Relaxed surfaces of SnP3 (R-3m)

Miller indices refer to the conventional cell with roughly a = 7.4 Å, c = 10.7 Å. A slab's termination, or an adsorbate's site, needn't be the most stable one. Unless it was free, the lattice is the bulk crystal's, which may come from another functional.

A (0001) slab (18 P and 6 Sn atoms), relaxed in r2SCAN:
24
Lattice="7.4012 0 0 -3.7006 6.4097 0 0 0 23.1587" pbc="T T F"
Sn 0 0 7.204
P -1.711 3.285 7.566
P 1.711 3.285 7.566
P 0 6.249 7.566
P 0 2.318 8.614
P -1.693 5.25 8.614
P 1.693 5.25 8.614
Sn 3.701 2.137 8.861
Sn 0 4.273 10.773
P 2.019 1.166 11.044
P 5.382 1.166 11.044
P 3.701 4.078 11.044
P 3.701 0.195 12.115
P 2.019 3.107 12.115
P 5.382 3.107 12.115
Sn 0 0 12.386
Sn 3.701 2.137 14.298
P 0 1.955 14.544
P -2.008 5.432 14.544
P 2.008 5.432 14.544
P 1.711 0.988 15.593
P 5.69 0.988 15.593
P 3.701 4.434 15.593
Sn 0 4.273 15.955
